Relaxed structures from a DFT study of these cases:
- bis(tert-butylimido)bis(dimethylamido)molybdenum adsorbed on a full inhibitor layer of 3-hexyne (bound by hexyne → C6H9* + ½ H2; 3.4 per nm²) on bare W(110)
- the reaction Mo(NtBu)2(NMe2)2 → Mo(NtBu)2(NMe2)* + NMe2* (Mo(NtBu)2(NMe2)2 = bis(tert-butylimido)bis(dimethylamido)molybdenum) at a full inhibitor layer of 3-hexyne (bound by hexyne → C6H9* + ½ H2; 3.4 per nm²) on bare W(110)
- the reaction Mo(NtBu)2(NMe2)2 → Mo(NtBu)(NMe2)2* + NtBu* (Mo(NtBu)2(NMe2)2 = bis(tert-butylimido)bis(dimethylamido)molybdenum) at a full inhibitor layer of 3-hexyne (bound by hexyne → C6H9* + ½ H2; 3.4 per nm²) on bare W(110)
- bis(tert-butylimido)bis(dimethylamido)molybdenum adsorbed on a full inhibitor layer of 3-hexyne (bound by hexyne → C6H9* + ½ H2; 3.4 per nm²), less one molecule per cell, on bare W(110)
- the reaction Mo(NtBu)2(NMe2)2 → Mo(NtBu)2(NMe2)* + NMe2* (Mo(NtBu)2(NMe2)2 = bis(tert-butylimido)bis(dimethylamido)molybdenum) at a full inhibitor layer of 3-hexyne (bound by hexyne → C6H9* + ½ H2; 3.4 per nm²), less one molecule per cell, on bare W(110)
- the reaction Mo(NtBu)2(NMe2)2 → Mo(NtBu)(NMe2)2* + NtBu* (Mo(NtBu)2(NMe2)2 = bis(tert-butylimido)bis(dimethylamido)molybdenum) at a full inhibitor layer of 3-hexyne (bound by hexyne → C6H9* + ½ H2; 3.4 per nm²), less one molecule per cell, on bare W(110)

They can include metastable forms and reference structures, such as a clean host or a free molecule. Learned potentials proposed many of the starting structures, and made any amorphous part.

A slab (C42H75MoN4W84), relaxed in r2SCAN+rVV10 with the first 42 atoms held:
206
Lattice="12.9382 0 0 -5.9863 11.47 0 0 0 30" pbc="T T F"
W 3.862 0.273 6
W 11.586 0.819 6
W 6.373 1.365 6
W 1.159 1.912 6
W 8.883 2.458 6
W 3.669 3.004 6
W -1.545 3.55 6
W 6.179 4.096 6
W 0.965 4.643 6
W 8.69 5.189 6
W 3.476 5.735 6
W -1.738 6.281 6
W 5.986 6.827 6
W 0.772 7.374 6
W 8.497 7.92 6
W 3.283 8.466 6
W -1.931 9.012 6
W 5.793 9.558 6
W 0.579 10.104 6
W -4.635 10.651 6
W 3.09 11.197 6
W 0 0 8.235
W 7.724 0.546 8.235
W 2.51 1.092 8.235
W 10.235 1.639 8.235
W 5.021 2.185 8.235
W -0.193 2.731 8.235
W 7.531 3.277 8.235
W 2.317 3.823 8.235
W 10.042 4.37 8.235
W 4.828 4.916 8.235
W -0.386 5.462 8.235
W 7.338 6.008 8.235
W 2.124 6.554 8.235
W -3.09 7.101 8.235
W 4.635 7.647 8.235
W -0.579 8.193 8.235
W 7.145 8.739 8.235
W 1.931 9.285 8.235
W -3.283 9.832 8.235
W 4.441 10.378 8.235
W -0.772 10.924 8.235
W 8.517 7.915 10.445
W -4.638 10.644 10.434
W 3.849 0.292 10.474
W 11.562 0.801 10.496
W 6.364 1.361 10.468
W 1.155 1.917 10.484
W 8.882 2.434 10.46
W 3.672 3.027 10.452
W -1.54 3.554 10.475
W 6.173 4.085 10.482
W 0.973 4.654 10.492
W 8.689 5.172 10.463
W 3.474 5.74 10.465
W -1.734 6.293 10.455
W 5.991 6.823 10.484
W 0.777 7.374 10.473
W 3.303 8.472 10.515
W -1.925 9.026 10.484
W 5.811 9.561 10.465
W 0.577 10.098 10.479
W 3.071 11.185 10.483
W 2.519 1.097 12.615
W 10.037 4.368 12.596
W 7.359 6.001 12.647
W -3.099 7.065 12.633
W 7.125 8.734 12.625
W -3.307 9.839 12.635
W 0.062 0.038 12.702
W 7.733 0.527 12.661
W 10.204 1.681 12.659
W 4.981 2.182 12.724
W -0.202 2.737 12.679
W 7.543 3.278 12.655
W 2.331 3.824 12.676
W 4.842 4.943 12.668
W -0.418 5.445 12.675
W 2.162 6.578 12.744
W 4.659 7.656 12.691
W -0.583 8.177 12.666
W -0.766 10.972 12.74
W 1.881 9.274 12.761
W 4.464 10.385 12.768
C -1.613 9.547 14.092
C 9.387 0.422 14.241
C 5.832 3.533 14.157
C 0.6 3.992 14.225
C 6.636 4.706 14.233
C 1.232 5.264 14.164
C -2.379 8.359 14.175
C 6.228 10.157 14.151
C 2.837 10.582 14.223
C 5.552 8.908 14.264
C 5.141 2.532 14.942
C -0.904 10.479 14.931
C 6.816 11.221 14.934
C 1.792 6.314 14.984
H 2.945 8.675 15.114
C 2.32 9.559 15.079
H 1.068 7.081 15.246
H 0.051 10.07 15.2
H 10.486 1.935 15.3
H -0.187 2.341 15.346
H 3.38 3.706 15.251
H -3.278 6.793 15.339
H -4.195 10.36 15.349
H 12.071 0.42 15.378
H 5.787 1.793 15.405
C 9.735 1.159 15.525
H 8.047 2.496 15.478
H 7.45 6.255 15.488
C -2.767 7.751 15.515
C 0.247 3.329 15.551
H 8.23 4.71 15.629
C 7.242 5.18 15.556
H 4.675 7.475 15.594
C 5.409 8.282 15.643
H 3.53 0.262 15.704
C 3.931 2.913 15.759
H -1.59 4.434 15.843
H 3.696 5.626 15.765
C -4.944 10.99 15.834
H 3.243 2.078 15.883
H -0.82 6.93 15.9
H 6.361 7.785 15.853
H -3.508 8.401 15.992
H 1.518 0.472 16.086
H 1.179 3.129 16.092
C 2.751 6.041 16.114
C -1.612 11.157 16.065
H 10.218 0.466 16.222
C 8.551 1.843 16.194
C -0.705 4.139 16.417
C -1.573 7.521 16.425
C 1.694 9.808 16.434
H 4.335 9.959 16.49
H 1.138 10.739 16.508
H 5.033 0.362 16.614
H 7.82 1.122 16.558
H 2.963 6.965 16.657
H -1.116 8.465 16.723
H 1.03 8.991 16.73
H 4.189 3.277 16.763
C 6.449 4.876 16.817
H -0.222 5.047 16.78
H 2.334 5.334 16.845
H 5.464 5.343 16.799
C 5.086 9.234 16.788
H -1.997 10.425 16.788
H -5.222 10.514 16.785
H 6.312 3.801 16.933
H 8.885 2.449 17.04
H 5.964 9.784 17.12
H 2.484 9.853 17.193
H -1.031 3.555 17.282
H -1.862 6.974 17.326
H 6.984 5.246 17.692
H 7.758 8.374 17.702
H 4.708 8.69 17.656
H 11.843 0.799 17.842
H 8.817 7.046 18.211
H 9.519 0.211 18.327
C 8.019 7.719 18.535
H -3.613 10.147 18.57
H 4.757 6.725 18.679
H 7.139 7.131 18.794
H 2.617 8.112 18.791
C 12.049 0.782 18.924
H -2.462 8.872 19.007
H 0.149 0.486 19.069
H 11.927 1.811 19.295
C 9.765 0.21 19.398
C -3.311 9.461 19.364
H 3.949 5.413 19.55
N 5.17 11.341 19.609
C 4.528 6.332 19.671
H 1.818 6.789 19.656
C 8.459 8.545 19.745
H 9.536 1.215 19.784
C 2.423 7.691 19.778
H 3.127 10.965 19.897
H 5.468 6.09 20.171
N 7.362 9.367 20.185
H -2.989 10.051 20.224
H 1.851 8.42 20.356
C 3.743 7.363 20.487
H -3.216 6.998 20.599
N 4.499 8.58 20.626
Mo 5.746 9.816 20.714
C 8.868 7.614 20.892
H 8.036 6.959 21.158
H 2.885 5.883 21.823
H -3.796 8.195 21.774
C 3.46 6.809 21.889
H 4.397 6.604 22.409
H 2.89 7.531 22.476
H -4.993 10.804 22.502
N 5.913 10.307 22.61
H 3.924 9.843 23.083
C 7.128 10.805 23.221
H 0.044 0.36 23.593
C 4.815 10.254 23.554
H 4.572 11.255 23.937
H 7.417 10.18 24.079
H 5.073 9.625 24.418

A slab (C42H75MoN4W84), relaxed in r2SCAN+rVV10 with the first 42 atoms held:
206
Lattice="12.9382 0 0 -5.9863 11.47 0 0 0 30" pbc="T T F"
W 3.862 0.273 6
W 11.586 0.819 6
W 6.373 1.365 6
W 1.159 1.912 6
W 8.883 2.458 6
W 3.669 3.004 6
W -1.545 3.55 6
W 6.179 4.096 6
W 0.965 4.643 6
W 8.69 5.189 6
W 3.476 5.735 6
W -1.738 6.281 6
W 5.986 6.827 6
W 0.772 7.374 6
W 8.497 7.92 6
W 3.283 8.466 6
W -1.931 9.012 6
W 5.793 9.558 6
W 0.579 10.104 6
W -4.635 10.651 6
W 3.09 11.197 6
W 0 0 8.235
W 7.724 0.546 8.235
W 2.51 1.092 8.235
W 10.235 1.639 8.235
W 5.021 2.185 8.235
W -0.193 2.731 8.235
W 7.531 3.277 8.235
W 2.317 3.823 8.235
W 10.042 4.37 8.235
W 4.828 4.916 8.235
W -0.386 5.462 8.235
W 7.338 6.008 8.235
W 2.124 6.554 8.235
W -3.09 7.101 8.235
W 4.635 7.647 8.235
W -0.579 8.193 8.235
W 7.145 8.739 8.235
W 1.931 9.285 8.235
W -3.283 9.832 8.235
W 4.441 10.378 8.235
W -0.772 10.924 8.235
W 8.517 7.915 10.444
W -4.638 10.644 10.435
W 3.85 0.291 10.475
W 11.562 0.8 10.496
W 6.364 1.361 10.468
W 1.155 1.917 10.484
W 8.882 2.434 10.46
W 3.672 3.027 10.454
W -1.54 3.555 10.475
W 6.173 4.084 10.483
W 0.974 4.654 10.492
W 8.689 5.172 10.463
W 3.474 5.74 10.465
W -1.733 6.293 10.454
W 5.991 6.823 10.483
W 0.777 7.373 10.473
W 3.303 8.472 10.516
W -1.925 9.025 10.485
W 5.81 9.561 10.464
W 0.578 10.099 10.479
W 3.071 11.185 10.484
W 2.52 1.096 12.615
W 10.039 4.37 12.597
W 7.36 6.001 12.648
W -3.099 7.064 12.634
W 7.125 8.732 12.624
W -3.305 9.838 12.637
W 0.062 0.038 12.703
W 7.735 0.528 12.662
W 10.205 1.68 12.659
W 4.981 2.181 12.725
W -0.201 2.736 12.679
W 7.542 3.278 12.655
W 2.333 3.825 12.676
W 4.842 4.945 12.668
W -0.417 5.445 12.675
W 2.163 6.578 12.743
W 4.659 7.656 12.692
W -0.583 8.177 12.666
W -0.766 10.971 12.742
W 1.882 9.274 12.761
W 4.465 10.385 12.768
C -1.616 9.545 14.094
C 9.387 0.424 14.241
C 5.83 3.535 14.158
C 0.601 3.991 14.225
C 6.636 4.708 14.234
C 1.233 5.263 14.163
C -2.38 8.354 14.179
C 6.228 10.155 14.15
C 2.84 10.583 14.223
C 5.553 8.906 14.262
C 5.141 2.533 14.944
C -0.904 10.474 14.933
C 6.819 11.215 14.935
C 1.792 6.313 14.983
H 2.941 8.676 15.115
C 2.323 9.564 15.081
H 3.372 3.697 15.249
H 1.068 7.08 15.245
H 0.05 10.061 15.202
H 10.492 1.93 15.304
H -0.184 2.339 15.345
H -4.187 10.359 15.341
H 12.077 0.415 15.383
H 5.789 1.797 15.408
H -3.275 6.792 15.351
C 9.736 1.158 15.527
H 8.047 2.494 15.472
H 7.459 6.255 15.484
C -2.763 7.749 15.522
C 0.249 3.327 15.55
H 8.229 4.707 15.63
C 7.244 5.182 15.556
H 4.681 7.467 15.591
C 5.413 8.276 15.641
H 3.531 0.258 15.708
C 3.931 2.912 15.762
H -1.59 4.431 15.843
H 3.695 5.62 15.761
H 6.367 7.781 15.847
C -4.942 10.974 15.835
H 3.251 2.073 15.895
H -0.813 6.934 15.901
H -3.502 8.402 16.001
H 1.512 0.454 16.108
H 1.181 3.128 16.091
C 2.752 6.04 16.112
C -1.609 11.155 16.067
H 10.214 0.462 16.223
C 8.554 1.848 16.193
C -0.704 4.136 16.417
C -1.566 7.522 16.429
C 1.699 9.82 16.436
H 4.344 9.955 16.493
H 1.137 10.749 16.502
H 5.038 0.363 16.612
H 7.825 1.13 16.568
H 2.969 6.964 16.652
H -1.111 8.467 16.726
H 1.042 9.001 16.74
H 4.19 3.287 16.761
C 6.449 4.888 16.818
H -0.222 5.045 16.78
H 2.334 5.336 16.846
H 5.465 5.357 16.797
C 5.09 9.224 16.79
H -1.991 10.426 16.794
H -5.221 10.476 16.774
H 6.31 3.814 16.941
H 8.891 2.464 17.031
H 5.969 9.767 17.129
H 2.491 9.878 17.193
H -1.029 3.552 17.281
H -1.851 6.974 17.33
H 6.984 5.263 17.691
H 4.705 8.677 17.653
H 11.815 0.83 17.827
H 7.738 8.301 17.756
H 9.512 0.28 18.343
H 8.862 7.037 18.289
H -3.654 10.149 18.517
C 8.044 7.69 18.607
H 4.791 6.733 18.72
H 2.633 8.113 18.782
C 12.055 0.781 18.901
H 7.195 7.077 18.908
H 0.151 0.454 19.007
H -2.463 8.931 19.003
H 11.973 1.803 19.3
C -3.326 9.511 19.34
C 9.771 0.238 19.41
H 3.961 5.426 19.578
H 1.826 6.794 19.646
N 5.174 11.346 19.591
C 4.538 6.345 19.708
H 9.557 1.229 19.836
C 2.426 7.699 19.769
C -4.463 8.58 19.775
H 3.132 10.98 19.891
H 5.466 6.105 20.231
N 7.361 9.387 20.197
H -3.015 10.15 20.168
H 1.845 8.431 20.333
C 3.737 7.381 20.502
N 4.487 8.6 20.64
H -3.144 7.106 20.673
Mo 5.741 9.834 20.714
C -4.011 7.71 20.954
H 8.119 7.045 21.262
H 2.861 5.908 21.834
H -3.739 8.337 21.805
C 3.431 6.838 21.903
H 4.36 6.642 22.443
H 2.846 7.561 22.473
H -5.031 10.908 22.476
N 5.891 10.354 22.605
H 3.937 9.795 23.114
C 7.087 10.922 23.191
H -0.03 0.492 23.505
C 4.804 10.277 23.559
H 4.504 11.278 23.903
H 7.389 10.354 24.083
H 5.107 9.704 24.448

A slab (C42H75MoN4W84), relaxed in r2SCAN+rVV10 with the first 42 atoms held:
206
Lattice="12.9382 0 0 -5.9863 11.47 0 0 0 30" pbc="T T F"
W 3.862 0.273 6
W 11.586 0.819 6
W 6.373 1.365 6
W 1.159 1.912 6
W 8.883 2.458 6
W 3.669 3.004 6
W -1.545 3.55 6
W 6.179 4.096 6
W 0.965 4.643 6
W 8.69 5.189 6
W 3.476 5.735 6
W -1.738 6.281 6
W 5.986 6.827 6
W 0.772 7.374 6
W 8.497 7.92 6
W 3.283 8.466 6
W -1.931 9.012 6
W 5.793 9.558 6
W 0.579 10.104 6
W -4.635 10.651 6
W 3.09 11.197 6
W 0 0 8.235
W 7.724 0.546 8.235
W 2.51 1.092 8.235
W 10.235 1.639 8.235
W 5.021 2.185 8.235
W -0.193 2.731 8.235
W 7.531 3.277 8.235
W 2.317 3.823 8.235
W 10.042 4.37 8.235
W 4.828 4.916 8.235
W -0.386 5.462 8.235
W 7.338 6.008 8.235
W 2.124 6.554 8.235
W -3.09 7.101 8.235
W 4.635 7.647 8.235
W -0.579 8.193 8.235
W 7.145 8.739 8.235
W 1.931 9.285 8.235
W -3.283 9.832 8.235
W 4.441 10.378 8.235
W -0.772 10.924 8.235
W -1.744 6.304 10.434
W 8.518 7.922 10.439
W 3.846 0.287 10.467
W 11.566 0.8 10.488
W 6.357 1.371 10.483
W 1.16 1.93 10.512
W 8.884 2.437 10.46
W 3.666 3.009 10.495
W -1.544 3.557 10.457
W 6.179 4.094 10.486
W 0.97 4.659 10.467
W 8.689 5.171 10.468
W 3.465 5.714 10.484
W 5.988 6.822 10.476
W 0.779 7.375 10.465
W 3.298 8.464 10.512
W -1.923 9.028 10.482
W 5.809 9.561 10.456
W 0.585 10.098 10.473
W -4.631 10.666 10.456
W 3.065 11.182 10.477
W 10.236 1.669 12.637
W 5.033 2.188 12.643
W -0.222 2.743 12.649
W 10.028 4.369 12.58
W -0.422 5.455 12.607
W 7.379 6.033 12.633
W -3.097 7.089 12.637
W -0.591 8.181 12.649
W 7.125 8.732 12.605
W -3.284 9.836 12.636
W 0.056 0.033 12.706
W 7.758 0.517 12.669
W 2.556 1.105 12.706
W 7.574 3.252 12.727
W 4.89 4.932 12.693
W 2.139 6.558 12.745
W 4.643 7.63 12.651
W -0.775 10.941 12.689
W 2.297 3.827 12.821
W 1.882 9.262 12.771
W 4.441 10.384 12.752
C 5.984 3.585 14.148
C -1.552 9.542 14.125
C 6.134 10.147 14.121
C 9.413 0.403 14.238
C 0.385 4.088 14.238
C 1.16 5.295 14.17
C -2.347 8.37 14.213
C 5.527 8.863 14.203
C 6.673 4.834 14.253
C 2.845 10.578 14.256
H 5.692 1.47 14.504
N 2.921 2.608 14.501
H 2.333 0.526 14.644
C 6.361 2.345 14.73
C -0.855 10.532 14.91
C 1.607 6.405 14.978
C 6.846 11.063 14.961
C 2.177 1.545 15.135
H 10.853 1.713 15.11
H 0.824 7.144 15.141
H 2.966 8.652 15.085
C 2.328 9.524 15.076
H 0.153 10.213 15.086
H 1.112 1.711 15.177
H 4.078 4.231 15.217
H -4.148 10.158 15.252
C 9.881 1.277 15.399
H 9.22 2.14 15.434
H -2.946 6.666 15.359
H 4.736 7.268 15.365
H 12.231 0.346 15.461
H -2.143 4.373 15.461
H 7.691 6.267 15.485
C -2.763 7.734 15.537
C 5.424 8.108 15.519
H -0.426 2.614 15.612
C 3.57 3.349 15.589
C -0.11 3.661 15.623
C 7.269 5.262 15.597
H 6.402 7.643 15.653
H 8.147 4.628 15.774
H -3.732 8.149 15.828
C -5.016 10.472 15.841
H 3.465 5.866 15.979
H 4.532 0.828 16.053
H 7.362 1.084 16.125
H 2.57 1.349 16.142
C 6.916 2.076 16.103
C -1.274 4.503 16.118
H -1.01 5.559 16.115
C -1.455 11.211 16.114
H 4.277 2.731 16.152
C 2.483 6.277 16.195
H 0.718 3.721 16.341
H 2.794 3.664 16.293
H -2.48 10.896 16.302
H 7.664 2.797 16.42
H -0.771 7.579 16.387
H 7.576 9.568 16.353
C 1.639 9.691 16.415
H 0.846 8.957 16.571
H 1.205 10.676 16.567
H -4.681 11.166 16.613
H 5.465 5.854 16.667
H 2.627 7.251 16.665
C -1.774 7.888 16.687
H 4.139 9.397 16.699
C 10.019 0.691 16.799
C 6.34 5.223 16.808
C 5.051 8.826 16.807
H 4.78 11.375 16.841
H 6.11 2.076 16.851
H 5.979 4.218 17.02
H 2.023 5.627 16.95
H -1.715 8.92 17.026
H -0.877 10.968 17.013
H -1.557 4.216 17.135
H 5.834 9.509 17.135
H 9.077 0.281 17.161
H 2.358 9.544 17.23
H 10.324 1.485 17.487
H -2.078 7.267 17.533
H 4.903 8.089 17.602
H 6.865 5.583 17.697
H 12.797 0.068 18.438
H 7.18 0.513 18.509
H 3.6 5.806 18.551
H -4.362 9.832 18.587
H 0.225 1.734 18.932
Mo 3.222 1.828 18.893
H 1.073 5.519 18.914
N 1.857 0.415 19.001
C 0.437 0.685 19.139
H 6.955 2.958 19.131
H -2.752 10.309 19.162
C -3.819 10.493 19.277
N 4.822 1.361 19.437
N 2.672 3.424 19.381
C 6.95 0.231 19.537
H 0.461 10.732 19.523
C 3.753 5.588 19.608
H 4.73 5.113 19.719
C 1.276 5.312 19.966
H 7.889 0.133 20.087
C 2.653 4.656 20.129
H 0.087 0.449 20.154
C 6.053 1.294 20.182
C 6.757 2.653 20.16
H 3.753 6.53 20.163
H 0.497 4.646 20.342
H -4.115 10.221 20.299
H 1.229 6.252 20.519
H 6.126 3.411 20.627
H 7.706 2.606 20.7
C 5.719 0.893 21.624
C 2.903 4.334 21.606
H -0.774 11.397 21.639
H 3.883 3.868 21.725
H 2.147 3.639 21.975
H 5.058 1.634 22.076
H 6.631 0.821 22.221
H 2.869 5.245 22.208

A slab (C42H75MoN4W84), relaxed in r2SCAN+rVV10 with the first 42 atoms held:
206
Lattice="12.9382 0 0 -5.9863 11.47 0 0 0 30" pbc="T T F"
W 3.862 0.273 6
W 11.586 0.819 6
W 6.373 1.365 6
W 1.159 1.912 6
W 8.883 2.458 6
W 3.669 3.004 6
W -1.545 3.55 6
W 6.179 4.096 6
W 0.965 4.643 6
W 8.69 5.189 6
W 3.476 5.735 6
W -1.738 6.281 6
W 5.986 6.827 6
W 0.772 7.374 6
W 8.497 7.92 6
W 3.283 8.466 6
W -1.931 9.012 6
W 5.793 9.558 6
W 0.579 10.104 6
W -4.635 10.651 6
W 3.09 11.197 6
W 0 0 8.235
W 7.724 0.546 8.235
W 2.51 1.092 8.235
W 10.235 1.639 8.235
W 5.021 2.185 8.235
W -0.193 2.731 8.235
W 7.531 3.277 8.235
W 2.317 3.823 8.235
W 10.042 4.37 8.235
W 4.828 4.916 8.235
W -0.386 5.462 8.235
W 7.338 6.008 8.235
W 2.124 6.554 8.235
W -3.09 7.101 8.235
W 4.635 7.647 8.235
W -0.579 8.193 8.235
W 7.145 8.739 8.235
W 1.931 9.285 8.235
W -3.283 9.832 8.235
W 4.441 10.378 8.235
W -0.772 10.924 8.235
W -1.744 6.304 10.433
W 8.518 7.923 10.439
W 3.846 0.286 10.468
W 11.566 0.8 10.489
W 6.357 1.371 10.482
W 1.161 1.929 10.513
W 8.884 2.437 10.46
W 3.665 3.009 10.495
W -1.543 3.557 10.457
W 6.179 4.094 10.485
W 0.97 4.659 10.467
W 8.689 5.171 10.468
W 3.465 5.713 10.483
W 5.988 6.822 10.475
W 0.779 7.374 10.465
W 3.298 8.464 10.512
W -1.923 9.028 10.483
W 5.809 9.561 10.456
W 0.586 10.097 10.473
W -4.631 10.666 10.457
W 3.066 11.182 10.476
W 10.236 1.669 12.637
W 5.036 2.185 12.64
W 10.028 4.369 12.58
W -0.423 5.455 12.607
W 7.379 6.033 12.633
W -3.098 7.088 12.637
W -0.592 8.18 12.649
W 7.126 8.732 12.604
W -3.284 9.836 12.636
W 0.056 0.034 12.706
W 7.758 0.518 12.67
W 2.559 1.108 12.713
W -0.223 2.744 12.65
W 7.575 3.252 12.726
W 4.889 4.931 12.692
W 2.138 6.557 12.744
W 4.644 7.63 12.65
W -0.774 10.939 12.69
W 2.296 3.827 12.821
W 1.883 9.263 12.77
W 4.441 10.383 12.752
C 5.982 3.586 14.144
C -1.555 9.542 14.124
C 6.132 10.146 14.121
C 9.412 0.403 14.237
C 0.383 4.091 14.238
C 1.16 5.297 14.169
C -2.347 8.368 14.213
C 5.527 8.862 14.202
C 6.675 4.833 14.252
C 2.848 10.576 14.257
H 5.688 1.469 14.494
N 2.909 2.608 14.506
H 2.315 0.526 14.641
C 6.36 2.342 14.719
C -0.855 10.53 14.91
C 1.607 6.406 14.976
C 6.845 11.06 14.962
C 2.164 1.546 15.137
H 10.855 1.709 15.11
H 0.825 7.145 15.144
H 2.963 8.65 15.085
C 2.329 9.526 15.079
H 0.149 10.203 15.092
H 1.099 1.712 15.181
H 4.082 4.219 15.222
H -4.147 10.159 15.255
C 9.883 1.275 15.399
H 9.224 2.14 15.437
H -2.941 6.665 15.364
H 4.739 7.261 15.36
H 12.23 0.344 15.461
H -2.14 4.391 15.472
H 7.695 6.26 15.49
C -2.762 7.734 15.539
C 5.426 8.101 15.516
H -0.434 2.62 15.613
C 3.571 3.339 15.592
C -0.111 3.665 15.625
C 7.271 5.257 15.599
H 6.405 7.637 15.646
H 8.147 4.62 15.775
H -3.732 8.147 15.829
C -5.018 10.468 15.842
H 4.519 0.832 16.036
H 3.465 5.858 15.97
H 7.359 1.076 16.112
H 2.558 1.346 16.143
C 6.913 2.068 16.092
H 4.277 2.714 16.148
C -1.267 4.514 16.124
H -0.995 5.568 16.122
C -1.458 11.216 16.109
C 2.487 6.274 16.191
H 0.72 3.718 16.339
H 2.802 3.656 16.303
H 7.574 9.561 16.348
H -2.481 10.895 16.302
H 7.659 2.789 16.413
H -0.77 7.59 16.391
C 1.642 9.695 16.418
H 0.854 8.957 16.579
H 1.204 10.678 16.569
H -4.687 11.16 16.618
H 5.468 5.852 16.669
H 2.637 7.246 16.662
C -1.774 7.895 16.689
H 4.134 9.37 16.713
C 10.021 0.685 16.796
H 6.106 2.066 16.84
C 6.34 5.216 16.808
C 5.056 8.811 16.809
H 4.763 11.351 16.828
H 2.025 5.626 16.946
H 5.974 4.212 17.015
H -1.719 8.929 17.026
H -0.876 10.987 17.009
H -1.547 4.228 17.143
H 5.832 9.504 17.131
H 9.073 0.296 17.167
H 2.364 9.554 17.233
H 10.352 1.469 17.483
H -2.076 7.275 17.537
H 4.925 8.069 17.603
H 6.865 5.569 17.7
H 12.784 0.005 18.447
H 7.158 0.539 18.512
H 3.576 5.764 18.548
H -4.344 9.793 18.574
Mo 3.186 1.805 18.898
H 1.037 5.497 18.881
N 1.84 0.375 19.009
H 0.188 1.669 18.963
C 0.416 0.621 19.155
H 6.904 2.979 19.161
H -2.742 10.292 19.155
C -3.813 10.456 19.271
N 4.792 1.355 19.443
N 2.618 3.398 19.377
C 6.929 0.244 19.537
H 0.449 10.74 19.511
C 3.712 5.556 19.609
H 4.684 5.079 19.741
C 1.228 5.297 19.937
H 7.868 0.148 20.087
C 2.599 4.634 20.121
H 0.073 0.365 20.168
C 6.02 1.29 20.192
C 6.711 2.657 20.187
H 3.706 6.504 20.154
H 0.441 4.638 20.309
H -4.104 10.168 20.29
H 1.18 6.242 20.483
H 7.662 2.611 20.724
H 6.075 3.402 20.666
C 5.688 0.871 21.628
C 2.828 4.318 21.603
H -0.793 11.368 21.632
H 3.803 3.847 21.738
H 2.063 3.63 21.967
H 5.015 1.598 22.086
H 6.599 0.805 22.227
H 2.792 5.233 22.199
